Relaxed structures from a DFT study of Ti on Al's site next to interstitial H in AlN (P63mc)

They can include metastable forms and reference structures, such as a clean host or a free molecule. Learned potentials proposed many of the starting structures, and made any amorphous part.

A periodic cell (Al149HN150Ti, charge +2), relaxed in HSE06:
301
Lattice="15.5237 0 0 -7.7618 13.4439 0 0 0 14.9044" pbc="T T T"
Al 1.542 9.818 0.005
Al 4.669 9.814 0.003
Al 6.257 12.56 0.004
H 9.257 0.696 1.554
N 9.319 1.685 1.844
N 0.006 1.796 1.892
N 3.095 1.798 1.892
N 6.179 1.803 1.894
N 12.447 1.802 1.891
N -1.55 4.486 1.893
N 1.551 4.487 1.893
N 4.651 4.486 1.892
N 7.762 4.455 1.887
N 10.859 4.451 1.888
N -3.107 7.163 1.893
N 0 7.174 1.894
N 3.102 7.176 1.893
N 6.21 7.163 1.893
N 9.313 7.159 1.892
N -4.658 9.856 1.894
N -1.551 9.861 1.894
N 1.551 9.868 1.895
N 4.657 9.858 1.893
N 7.761 9.855 1.894
N -6.209 12.548 1.895
N 6.211 12.549 1.895
N -3.105 12.551 1.896
N 0.005 12.576 1.897
N 3.103 12.568 1.878
Al 1.553 0.896 2.484
Al 4.622 0.897 2.487
Al 14.004 0.898 2.493
Al 0.005 3.59 2.483
Al 3.098 3.59 2.483
Al 6.187 3.596 2.489
Al 9.307 3.623 2.49
Al 12.437 3.599 2.492
Al -1.55 6.278 2.484
Al 1.551 6.275 2.484
Al 4.652 6.276 2.483
Al 7.761 6.271 2.481
Al 10.866 6.271 2.48
Al -3.109 8.958 2.482
Al -0.006 8.957 2.489
Al 3.104 8.957 2.491
Al 6.217 8.953 2.487
Al 9.316 8.957 2.481
Al -4.66 11.646 2.484
Al -1.569 11.641 2.488
Al 1.528 11.632 2.51
Al 4.692 11.628 2.497
Al 7.773 11.644 2.487
Al 7.612 0.88 2.572
Al 10.992 0.902 2.559
N 1.551 0.895 4.379
N 4.655 0.896 4.382
N 7.751 0.898 4.413
N 10.874 0.895 4.402
N 13.971 0.895 4.384
N -0.001 3.585 4.379
N 3.103 3.585 4.379
N 6.205 3.582 4.382
N 9.313 3.555 4.358
N 12.42 3.58 4.382
N -1.552 6.274 4.378
N 1.552 6.276 4.379
N 4.655 6.275 4.378
N 7.762 6.262 4.375
N 10.864 6.261 4.374
N -3.105 8.96 4.377
N 0.001 8.967 4.381
N 3.104 8.967 4.382
N 6.208 8.961 4.379
N 9.313 8.957 4.376
N -4.657 11.649 4.379
N 7.76 11.649 4.381
N -1.549 11.654 4.38
N 1.554 11.659 4.388
N 4.653 11.654 4.379
Al 0.006 1.795 4.972
Al 3.098 1.795 4.971
Al 6.185 1.803 4.999
Al 9.312 1.785 5
Al 12.438 1.8 4.999
Al -1.547 4.485 4.971
Al 1.552 4.484 4.968
Al 4.65 4.485 4.97
Al 7.755 4.476 4.97
Al 10.869 4.476 4.97
Al -3.106 7.167 4.965
Al 0 7.17 4.969
Al 3.103 7.169 4.97
Al 6.209 7.165 4.967
Al 9.314 7.166 4.965
Al -4.659 9.855 4.967
Al -1.556 9.855 4.971
Al 1.551 9.853 4.98
Al 4.659 9.853 4.976
Al 7.764 9.855 4.969
Al -6.209 12.546 4.969
Al -3.11 12.546 4.972
Al -0.007 12.536 4.997
Al 3.108 12.537 4.998
Al 6.215 12.546 4.978
N -0.001 1.793 6.866
N 3.103 1.793 6.865
N 6.206 1.793 6.882
N 9.315 1.789 6.882
N 12.419 1.791 6.883
N -1.554 4.481 6.865
N 1.551 4.482 6.863
N 4.656 4.482 6.865
N 7.765 4.475 6.863
N 10.861 4.475 6.862
N -3.107 7.168 6.861
N -0.001 7.172 6.864
N 3.104 7.172 6.865
N 6.21 7.168 6.862
N 9.314 7.167 6.859
N -4.658 9.857 6.862
N -1.554 9.86 6.865
N 1.552 9.863 6.873
N 4.657 9.861 6.87
N 7.762 9.857 6.863
N -6.21 12.547 6.864
N -3.105 12.548 6.866
N 0.001 12.547 6.883
N 3.105 12.548 6.885
N 6.207 12.546 6.871
Al -1.553 6.276 7.45
Al 7.762 6.274 7.448
Al 10.865 6.275 7.448
Al -3.108 8.96 7.449
Al 9.315 8.96 7.449
Al 1.552 0.895 7.452
Al 4.649 0.894 7.459
Al 7.756 0.896 7.468
Al 10.869 0.896 7.474
Al 13.979 0.895 7.459
Al 0.001 3.587 7.452
Al 3.102 3.586 7.452
Al 6.205 3.59 7.458
Al 9.313 3.587 7.464
Al 12.421 3.591 7.456
Al 1.551 6.274 7.451
Al 4.656 6.275 7.451
Al -0.004 8.961 7.453
Al 3.105 8.96 7.454
Al 6.213 8.959 7.45
Al -4.659 11.648 7.451
Al -1.56 11.647 7.459
Al 1.551 11.648 7.47
Al 4.662 11.648 7.465
Al 7.766 11.648 7.452
N 1.552 0.896 9.349
N 0 3.586 9.349
N 3.104 3.586 9.349
N -1.553 6.276 9.347
N 1.552 6.275 9.348
N 4.656 6.275 9.348
N 7.762 6.275 9.345
N 10.866 6.275 9.345
N -3.106 8.963 9.347
N 6.21 8.962 9.348
N 9.314 8.962 9.346
N -4.658 11.65 9.348
N 7.763 11.65 9.349
N 4.654 0.895 9.353
N 7.76 0.898 9.365
N 10.866 0.897 9.377
N 13.974 0.896 9.354
N 6.207 3.588 9.352
N 9.313 3.587 9.36
N 12.42 3.589 9.351
N -0.002 8.964 9.351
N 3.104 8.963 9.352
N -1.556 11.651 9.354
N 1.553 11.652 9.371
N 4.658 11.652 9.367
Al 0.006 1.796 9.934
Al 3.101 1.795 9.934
Al 6.199 1.797 9.933
Al 9.308 1.8 9.938
Al 12.431 1.801 9.929
Al -1.548 4.486 9.932
Al 1.552 4.483 9.932
Al 4.652 4.484 9.933
Al 7.755 4.488 9.931
Al 10.871 4.489 9.931
Al -3.105 7.172 9.931
Al -0.001 7.169 9.932
Al 3.103 7.167 9.932
Al 6.209 7.169 9.93
Al 9.314 7.171 9.93
Al 1.55 9.849 9.932
Al 4.66 9.849 9.93
Al -4.658 9.858 9.932
Al -1.556 9.856 9.934
Al 7.764 9.857 9.931
Al -6.207 12.548 9.932
Al -3.111 12.547 9.935
Al -0.01 12.546 9.933
Al 3.106 12.544 9.938
Al 6.22 12.549 9.931
N 0.003 1.795 11.833
N 3.103 1.795 11.833
N 6.202 1.797 11.833
N 12.429 1.8 11.833
N -1.549 4.485 11.83
N 1.552 4.484 11.831
N 4.653 4.484 11.832
N 7.754 4.488 11.829
N 10.872 4.488 11.83
N -3.104 7.173 11.83
N 0 7.171 11.831
N 3.104 7.171 11.832
N 6.208 7.17 11.83
N 9.314 7.17 11.831
N -4.657 9.859 11.831
N -1.553 9.859 11.834
N 1.551 9.855 11.837
N 4.658 9.853 11.834
N 7.762 9.859 11.831
N -6.208 12.549 11.831
N -3.108 12.549 11.834
N -0.007 12.548 11.838
N 6.216 12.55 11.835
N 9.31 1.802 11.854
N 3.106 12.546 11.867
Al 1.555 0.896 12.414
Al 4.648 0.897 12.414
Al 7.742 0.897 12.396
Al 10.88 0.916 12.358
Al 13.984 0.9 12.41
Al 0.004 3.589 12.414
Al 3.102 3.587 12.415
Al 6.201 3.591 12.411
Al 9.312 3.617 12.387
Al 12.427 3.599 12.408
Al -1.552 6.278 12.413
Al 1.551 6.273 12.414
Al 4.655 6.275 12.414
Al 7.76 6.282 12.412
Al 10.869 6.284 12.413
Al -3.108 8.963 12.415
Al -0.007 8.957 12.413
Al 3.105 8.955 12.413
Al 6.217 8.957 12.412
Al 9.316 8.963 12.414
Al -4.659 11.65 12.415
Al -1.566 11.647 12.413
Al 1.534 11.64 12.374
Al 4.681 11.638 12.372
Al 7.773 11.648 12.413
N 1.552 0.894 14.314
N 4.654 0.896 14.316
N 7.758 0.903 14.309
N 10.872 0.935 14.298
N 13.974 0.896 14.315
N 0 3.587 14.314
N 3.103 3.587 14.314
N 6.207 3.588 14.314
N 9.313 3.625 14.298
N 12.422 3.595 14.312
N -1.553 6.278 14.313
N 1.551 6.277 14.314
N 4.656 6.277 14.314
N 7.761 6.279 14.314
N 10.869 6.279 14.314
N -3.106 8.964 14.315
N -0.005 8.962 14.315
N 3.104 8.966 14.316
N 6.215 8.959 14.313
N 9.315 8.962 14.314
N -4.658 11.649 14.315
N 1.528 11.645 14.314
N 4.686 11.636 14.308
N 7.77 11.648 14.314
N -1.561 11.651 14.317
Al 9.29 1.856 14.748
Ti 3.115 12.546 14.845
Al 0.013 1.8 14.899
Al 3.099 1.797 14.898
Al 6.189 1.803 14.894
Al 12.461 1.827 14.9
Al -1.542 4.493 14.899
Al 1.553 4.484 14.9
Al 4.649 4.486 14.898
Al 7.745 4.498 14.889
Al 10.877 4.499 14.89
Al -3.103 7.174 14.899
Al -0.002 7.166 14.9
Al 3.102 7.162 14.9
Al 6.209 7.166 14.9
Al 9.315 7.173 14.898
Al -4.658 9.857 14.9
Al -1.56 9.854 14.901
Al 7.769 9.854 14.902
Al -6.201 12.548 14.901
Al -3.118 12.549 14.901
Al -0.048 12.559 14.896

A periodic cell (Al149HN150Ti), relaxed in HSE06:
301
Lattice="15.5237 0 0 -7.7618 13.4439 0 0 0 14.9044" pbc="T T T"
Al 0.005 1.799 -0.001
Al 3.104 1.793 -0.001
Al 6.203 1.799 -0.001
Al 9.307 1.804 0.002
Al 12.425 1.804 0.002
Al -1.549 4.489 -0.001
Al 1.551 4.477 0
Al 4.657 4.477 0
Al 7.757 4.489 -0.001
Al 10.866 4.485 0
Al -3.103 7.172 0
Al 0.008 7.179 0
Al 6.2 7.179 0
Al 9.311 7.172 0
Al -1.539 9.857 0
Al 1.623 9.876 0.027
Al 4.585 9.876 0.027
Al 7.747 9.857 0
Al -6.201 12.548 0
Al -3.115 12.548 0
H 3.104 10.815 0.613
N 0 1.791 1.898
N 3.104 1.791 1.897
N 6.209 1.791 1.898
N 9.309 1.801 1.899
N 12.423 1.801 1.899
N -1.551 4.482 1.897
N 1.552 4.478 1.898
N 4.656 4.478 1.898
N 7.759 4.482 1.897
N 10.866 4.483 1.899
N -3.106 7.17 1.898
N -0.003 7.163 1.9
N 3.104 7.166 1.896
N 6.211 7.163 1.9
N 9.314 7.17 1.898
N 1.529 9.839 1.94
N 4.679 9.839 1.94
N -4.658 9.859 1.896
N -1.557 9.858 1.9
N 7.765 9.858 1.9
N -6.21 12.548 1.898
N -3.106 12.548 1.898
N 0.001 12.546 1.893
N 6.207 12.546 1.893
N 3.104 12.581 1.943
Al 1.553 0.896 2.483
Al 4.656 0.896 2.483
Al 7.761 0.897 2.485
Al 10.866 0.933 2.496
Al 13.971 0.897 2.485
Al 0 3.585 2.484
Al 3.104 3.584 2.483
Al 6.209 3.585 2.484
Al 9.311 3.593 2.485
Al 12.421 3.593 2.485
Al -1.554 6.272 2.484
Al 1.551 6.272 2.483
Al 4.657 6.272 2.483
Al 7.762 6.272 2.484
Al 10.866 6.275 2.484
Al -3.108 8.962 2.482
Al -0.015 8.95 2.494
Al 3.104 8.956 2.5
Al 6.223 8.95 2.494
Al 9.316 8.962 2.482
Al -4.658 11.65 2.484
Al -1.555 11.648 2.484
Al 1.539 11.634 2.506
Al 4.669 11.634 2.506
Al 7.764 11.648 2.484
N 1.552 0.896 4.381
N 4.656 0.896 4.381
N 7.762 0.896 4.383
N 10.866 0.905 4.39
N 13.97 0.896 4.383
N -0.002 3.584 4.381
N 3.104 3.583 4.381
N 6.21 3.584 4.381
N 9.313 3.587 4.383
N 12.418 3.587 4.383
N -1.555 6.272 4.382
N 1.551 6.271 4.382
N 4.657 6.271 4.382
N 7.763 6.272 4.382
N 10.866 6.274 4.382
N -3.107 8.962 4.381
N -0.009 8.957 4.393
N 3.104 8.958 4.396
N 6.217 8.957 4.393
N 9.316 8.962 4.381
N -4.658 11.65 4.381
N -1.553 11.651 4.382
N 1.55 11.653 4.395
N 4.659 11.653 4.395
N 7.761 11.651 4.382
Al 0.001 1.793 4.967
Al 3.104 1.792 4.967
Al 6.208 1.793 4.967
Al 9.311 1.797 4.972
Al 12.421 1.797 4.972
Al -1.553 4.482 4.969
Al 1.552 4.479 4.966
Al 4.657 4.479 4.966
Al 7.761 4.482 4.969
Al 10.866 4.483 4.969
Al -3.106 7.17 4.968
Al -0.003 7.165 4.97
Al 3.104 7.164 4.97
Al 6.211 7.165 4.97
Al 9.314 7.17 4.968
Al -4.658 9.857 4.968
Al -1.557 9.857 4.97
Al 1.548 9.853 4.97
Al 4.661 9.853 4.97
Al 7.766 9.857 4.97
Al -6.209 12.547 4.966
Al -3.106 12.547 4.966
Al -0.004 12.549 4.974
Al 6.213 12.549 4.974
Al 3.104 12.552 4.971
N 0 1.793 6.864
N 3.104 1.792 6.864
N 6.208 1.793 6.864
N 9.313 1.794 6.868
N 12.419 1.794 6.868
N -1.553 4.481 6.867
N 1.552 4.479 6.863
N 4.657 4.479 6.863
N 7.761 4.481 6.867
N 10.866 4.481 6.867
N -3.106 7.17 6.867
N -0.002 7.166 6.865
N 3.104 7.164 6.866
N 6.21 7.166 6.865
N 9.314 7.17 6.867
N -4.658 9.858 6.866
N -1.556 9.858 6.865
N 1.55 9.858 6.867
N 4.658 9.858 6.867
N 7.765 9.858 6.865
N -6.209 12.548 6.863
N -3.107 12.548 6.863
N -0.003 12.549 6.87
N 3.104 12.55 6.869
N 6.211 12.549 6.87
Al 1.552 0.896 7.45
Al 4.656 0.896 7.45
Al 3.104 3.584 7.45
Al 1.55 6.271 7.45
Al 4.658 6.27 7.45
Al -0.004 8.96 7.447
Al 3.104 8.959 7.444
Al 6.213 8.96 7.447
Al -1.557 11.649 7.449
Al 7.765 11.649 7.449
Al 7.76 0.899 7.45
Al 10.866 0.898 7.453
Al 13.972 0.899 7.45
Al 0 3.585 7.451
Al 6.209 3.585 7.451
Al 9.313 3.587 7.454
Al 12.418 3.587 7.454
Al -1.554 6.273 7.454
Al 7.762 6.273 7.454
Al 10.866 6.274 7.453
Al -3.106 8.962 7.454
Al 9.315 8.962 7.454
Al -4.658 11.65 7.45
Al 1.551 11.651 7.45
Al 4.657 11.651 7.45
N 1.552 0.896 9.347
N 4.656 0.896 9.347
N 7.76 0.902 9.345
N 13.972 0.902 9.345
N -0.001 3.585 9.348
N 3.104 3.584 9.347
N 6.209 3.585 9.348
N 1.548 6.271 9.345
N 4.66 6.271 9.345
N -0.004 8.96 9.342
N 3.104 8.957 9.338
N 6.213 8.96 9.342
N -4.658 11.65 9.348
N -1.558 11.648 9.344
N 7.767 11.648 9.344
N 10.866 0.898 9.352
N 9.314 3.586 9.352
N 12.418 3.586 9.352
N -1.554 6.274 9.351
N 7.762 6.274 9.351
N 10.866 6.274 9.351
N -3.106 8.962 9.352
N 9.314 8.962 9.352
N 1.55 11.653 9.351
N 4.658 11.653 9.351
Al 0.002 1.794 9.934
Al 3.104 1.793 9.934
Al 6.207 1.794 9.934
Al 9.312 1.795 9.936
Al 12.42 1.795 9.936
Al -1.552 4.482 9.937
Al 1.552 4.48 9.934
Al 4.657 4.48 9.934
Al 7.76 4.482 9.937
Al 10.866 4.483 9.938
Al -3.105 7.17 9.938
Al -0.001 7.17 9.937
Al 3.104 7.162 9.923
Al 6.209 7.17 9.937
Al 9.314 7.17 9.938
Al -4.658 9.858 9.937
Al -1.552 9.856 9.937
Al 1.55 9.85 9.919
Al 4.658 9.85 9.919
Al 7.76 9.856 9.937
Al -6.208 12.547 9.933
Al -3.108 12.547 9.933
Al 3.104 12.55 9.93
Al -0.011 12.552 9.918
Al 6.219 12.552 9.918
N 0.002 1.795 11.831
N 3.104 1.792 11.832
N 6.206 1.795 11.831
N 9.312 1.793 11.835
N 12.42 1.793 11.835
N -1.552 4.483 11.835
N 1.552 4.478 11.831
N 4.657 4.478 11.831
N 7.76 4.483 11.835
N 10.866 4.482 11.836
N -3.105 7.17 11.835
N 0.001 7.172 11.835
N 3.104 7.153 11.812
N 6.207 7.172 11.835
N 9.313 7.17 11.835
N -4.658 9.858 11.836
N -1.548 9.858 11.836
N 1.553 9.852 11.81
N 4.655 9.852 11.81
N 7.756 9.858 11.836
N -6.206 12.549 11.83
N -3.109 12.549 11.83
N 3.104 12.546 11.842
N -0.02 12.557 11.809
N 6.228 12.557 11.809
Al 1.553 0.896 12.418
Al 4.655 0.896 12.418
Al 7.756 0.899 12.415
Al 10.866 0.903 12.42
Al 13.976 0.899 12.415
Al 0.001 3.586 12.419
Al 3.104 3.585 12.418
Al 6.208 3.586 12.419
Al 9.312 3.588 12.422
Al 12.42 3.588 12.422
Al -1.55 6.277 12.422
Al 1.553 6.271 12.417
Al 4.656 6.271 12.417
Al 7.758 6.277 12.422
Al 10.866 6.276 12.422
Al 3.104 8.944 12.395
Al -3.103 8.963 12.422
Al 0.009 8.965 12.434
Al 6.199 8.965 12.434
Al 9.311 8.963 12.422
Al 1.523 11.646 12.353
Al 4.685 11.646 12.353
Al -4.658 11.651 12.419
Al -1.56 11.651 12.415
Al 7.768 11.651 12.415
N 1.451 11.657 14.237
N 4.757 11.657 14.237
N 1.553 0.896 14.317
N 4.655 0.896 14.317
N 7.754 0.906 14.315
N 10.866 0.919 14.325
N 13.978 0.906 14.315
N -0.001 3.586 14.317
N 3.104 3.582 14.317
N 6.209 3.586 14.317
N 9.31 3.594 14.319
N 12.422 3.594 14.319
N -1.549 6.28 14.319
N 1.548 6.261 14.315
N 4.661 6.261 14.315
N 7.757 6.28 14.319
N 10.866 6.277 14.319
N 3.104 8.894 14.266
N -3.1 8.964 14.319
N 0.026 8.974 14.331
N 6.183 8.974 14.331
N 9.309 8.964 14.319
N -4.658 11.65 14.316
N -1.573 11.652 14.314
N 7.781 11.652 14.314
Al 3.104 7.147 14.895
Al -4.658 9.857 14.902
Ti 3.104 12.404 14.887
Al -0.047 12.565 14.899
Al 6.255 12.565 14.899

A periodic cell (Al149HN150Ti, charge -1, net moment 1 μB), relaxed in HSE06:
301
Lattice="15.5237 0 0 -7.7618 13.4439 0 0 0 14.9044" pbc="T T T"
Al 0.003 1.8 0.001
Al 3.104 1.795 0.001
Al 6.205 1.8 0.001
Al -1.548 4.49 0.001
Al 1.551 4.478 0.002
Al 4.657 4.478 0.002
Al 7.756 4.49 0.001
Al -3.102 7.173 0.001
Al 0.011 7.182 0.002
Al 6.198 7.182 0.002
Al 9.31 7.173 0.001
Al -4.658 9.859 -0.001
Al -1.533 9.86 -0.001
Al 1.641 9.902 0.021
Al 4.567 9.902 0.021
Al 7.742 9.86 -0.001
Al -6.195 12.55 0.005
Al -3.121 12.55 0.005
H 3.104 10.774 0.569
N 0.001 1.793 1.901
N 3.104 1.793 1.9
N 6.207 1.793 1.901
N 9.309 1.8 1.9
N 12.423 1.8 1.9
N -1.551 4.481 1.9
N 1.552 4.477 1.901
N 4.656 4.477 1.901
N 7.759 4.481 1.9
N 10.866 4.482 1.899
N -3.106 7.169 1.9
N -0.005 7.16 1.904
N 3.104 7.163 1.897
N 6.213 7.16 1.904
N 9.314 7.169 1.9
N 1.525 9.832 1.946
N 4.683 9.833 1.946
N -4.658 9.859 1.899
N -1.56 9.858 1.903
N 7.768 9.858 1.903
N -6.206 12.549 1.904
N -3.109 12.549 1.904
N -0.006 12.546 1.902
N 6.215 12.546 1.902
N 3.104 12.567 2.025
Al 1.552 0.896 2.485
Al 4.657 0.896 2.485
Al 7.765 0.894 2.483
Al 10.866 0.908 2.492
Al 13.967 0.894 2.483
Al -0.001 3.584 2.484
Al 3.104 3.584 2.485
Al 6.21 3.584 2.484
Al 9.312 3.586 2.482
Al 12.42 3.586 2.482
Al -1.554 6.271 2.484
Al 1.552 6.274 2.483
Al 4.656 6.274 2.483
Al 7.762 6.271 2.484
Al 10.866 6.273 2.483
Al -3.107 8.962 2.482
Al -0.013 8.951 2.491
Al 3.104 8.962 2.494
Al 6.221 8.951 2.491
Al 9.315 8.962 2.482
Al -4.658 11.65 2.488
Al -1.554 11.649 2.486
Al 1.554 11.636 2.504
Al 4.654 11.637 2.504
Al 7.762 11.649 2.486
N 1.553 0.896 4.383
N 4.655 0.896 4.383
N 7.761 0.897 4.385
N 10.866 0.916 4.401
N 13.971 0.897 4.385
N -0.001 3.585 4.383
N 3.104 3.583 4.383
N 6.209 3.585 4.383
N 9.312 3.589 4.383
N 12.42 3.589 4.383
N -1.556 6.271 4.384
N 1.551 6.27 4.383
N 4.658 6.271 4.383
N 7.764 6.271 4.384
N 10.866 6.274 4.383
N -3.109 8.961 4.383
N -0.013 8.954 4.395
N 3.104 8.956 4.397
N 6.221 8.954 4.395
N 9.317 8.961 4.383
N -4.658 11.649 4.385
N -1.558 11.65 4.386
N 1.538 11.646 4.406
N 4.67 11.646 4.406
N 7.766 11.65 4.386
Al 3.104 12.551 4.946
Al -0.001 1.792 4.966
Al 3.104 1.792 4.968
Al 6.209 1.792 4.966
Al 9.313 1.797 4.971
Al 12.419 1.797 4.971
Al -1.554 4.481 4.968
Al 1.551 4.48 4.967
Al 4.657 4.48 4.967
Al 7.762 4.481 4.968
Al 10.866 4.482 4.967
Al -3.106 7.169 4.968
Al -0.004 7.165 4.969
Al 3.104 7.166 4.968
Al 6.212 7.165 4.969
Al 9.314 7.169 4.968
Al -4.658 9.857 4.97
Al -1.557 9.856 4.969
Al 1.546 9.853 4.966
Al 4.663 9.853 4.966
Al 7.766 9.856 4.969
Al -6.209 12.547 4.968
Al -3.107 12.547 4.968
Al -0.005 12.547 4.972
Al 6.213 12.547 4.972
N 0.002 1.794 6.863
N 3.104 1.792 6.865
N 6.206 1.794 6.863
N 9.311 1.796 6.869
N 12.421 1.796 6.869
N -1.553 4.482 6.866
N 1.552 4.478 6.864
N 4.657 4.478 6.864
N 7.761 4.482 6.866
N 10.866 4.483 6.866
N -3.106 7.17 6.868
N -0.003 7.165 6.865
N 3.104 7.163 6.865
N 6.211 7.165 6.865
N 9.314 7.17 6.868
N -4.658 9.858 6.868
N -1.558 9.858 6.866
N 1.549 9.855 6.867
N 4.659 9.855 6.867
N 7.766 9.858 6.866
N -6.207 12.548 6.865
N -3.108 12.548 6.865
N -0.006 12.549 6.87
N 3.104 12.549 6.856
N 6.214 12.549 6.87
Al 7.759 0.899 7.447
Al 10.866 0.894 7.447
Al 13.973 0.899 7.447
Al 1.55 6.271 7.449
Al 4.659 6.271 7.449
Al -0.004 8.96 7.447
Al 3.104 8.959 7.442
Al 6.212 8.96 7.447
Al -1.557 11.649 7.449
Al 7.765 11.649 7.449
Al 1.554 11.652 7.442
Al 4.654 11.652 7.442
Al 1.552 0.896 7.451
Al 4.656 0.896 7.451
Al -0.001 3.585 7.451
Al 3.104 3.585 7.451
Al 6.209 3.585 7.451
Al 9.314 3.587 7.453
Al 12.418 3.587 7.453
Al -1.553 6.273 7.454
Al 7.762 6.273 7.454
Al 10.866 6.274 7.455
Al -3.106 8.962 7.456
Al 9.314 8.962 7.456
Al -4.658 11.651 7.452
N 1.553 0.897 9.348
N 4.656 0.897 9.347
N 7.757 0.903 9.339
N 10.866 0.895 9.348
N 13.975 0.902 9.339
N -0.001 3.586 9.348
N 3.104 3.585 9.348
N 6.209 3.586 9.348
N 9.314 3.589 9.348
N 12.418 3.589 9.348
N 1.547 6.27 9.343
N 4.661 6.27 9.343
N -0.006 8.96 9.34
N 3.104 8.956 9.334
N 6.214 8.96 9.34
N -4.658 11.65 9.349
N -1.56 11.647 9.342
N 7.768 11.647 9.342
N 1.551 11.654 9.344
N 4.657 11.654 9.344
N -1.554 6.274 9.351
N 7.762 6.274 9.351
N 10.866 6.275 9.352
N -3.106 8.962 9.354
N 9.314 8.962 9.354
Al 0 1.794 9.936
Al 3.104 1.793 9.936
Al 6.208 1.794 9.936
Al 9.311 1.793 9.931
Al 12.421 1.793 9.931
Al -1.553 4.482 9.938
Al 1.551 4.481 9.936
Al 4.657 4.481 9.936
Al 7.761 4.482 9.938
Al 10.866 4.481 9.94
Al -3.105 7.17 9.941
Al 0 7.172 9.939
Al 3.104 7.163 9.922
Al 6.208 7.172 9.939
Al 9.313 7.17 9.941
Al -4.658 9.859 9.941
Al -1.55 9.858 9.941
Al 1.551 9.854 9.919
Al 4.657 9.854 9.919
Al 7.758 9.858 9.941
Al -6.209 12.547 9.935
Al -3.106 12.547 9.935
Al 3.104 12.547 9.943
Al -0.009 12.552 9.916
Al 6.217 12.552 9.916
N 0.004 1.796 11.831
N 3.104 1.793 11.833
N 6.204 1.796 11.831
N 9.305 1.797 11.82
N 12.427 1.797 11.82
N -1.551 4.485 11.834
N 1.552 4.478 11.831
N 4.657 4.478 11.831
N 7.759 4.485 11.834
N 10.866 4.482 11.836
N 3.104 7.149 11.806
N -3.105 7.171 11.837
N 0.002 7.173 11.835
N 6.207 7.173 11.835
N 9.313 7.171 11.837
N 1.552 9.849 11.802
N 4.656 9.85 11.802
N -4.658 9.858 11.838
N -1.548 9.859 11.839
N 7.756 9.859 11.839
N -6.204 12.55 11.83
N -3.111 12.55 11.83
N -0.026 12.562 11.798
N 6.234 12.561 11.798
N 3.104 12.542 11.853
Al 1.552 0.897 12.421
Al 4.656 0.897 12.421
Al 7.759 0.898 12.417
Al 10.866 0.912 12.424
Al 13.973 0.898 12.417
Al 0 3.586 12.421
Al 3.104 3.586 12.42
Al 6.208 3.586 12.421
Al 9.311 3.585 12.424
Al 12.421 3.585 12.424
Al -1.549 6.278 12.425
Al 1.554 6.272 12.419
Al 4.655 6.272 12.419
Al 7.757 6.278 12.425
Al 10.866 6.275 12.425
Al 3.104 8.944 12.392
Al -3.101 8.964 12.427
Al 0.014 8.968 12.443
Al 6.194 8.968 12.443
Al 9.309 8.964 12.427
Al 1.512 11.643 12.38
Al 4.696 11.643 12.38
Al -4.658 11.652 12.422
Al -1.558 11.655 12.421
Al 7.766 11.655 12.421
N 1.363 11.638 14.23
N 4.846 11.638 14.23
N 1.556 0.9 14.32
N 4.652 0.9 14.32
N 7.748 0.914 14.316
N 13.984 0.914 14.316
N 10.866 0.993 14.282
N 0.002 3.588 14.319
N 3.104 3.583 14.318
N 6.206 3.588 14.319
N 9.303 3.605 14.319
N 12.429 3.605 14.319
N -1.548 6.281 14.321
N 1.547 6.256 14.317
N 4.662 6.256 14.317
N 7.756 6.281 14.321
N 10.866 6.279 14.321
N 3.104 8.871 14.251
N -3.101 8.964 14.322
N 0.023 8.966 14.335
N 6.185 8.966 14.335
N 9.31 8.964 14.322
N -4.658 11.651 14.319
N -1.597 11.655 14.317
N 7.805 11.655 14.317
Al 9.319 1.803 14.9
Al 12.413 1.803 14.9
Al 10.866 4.482 14.902
Al 3.104 7.147 14.894
Ti 3.104 12.391 14.852
Al -0.06 12.564 14.903
Al 6.269 12.564 14.903
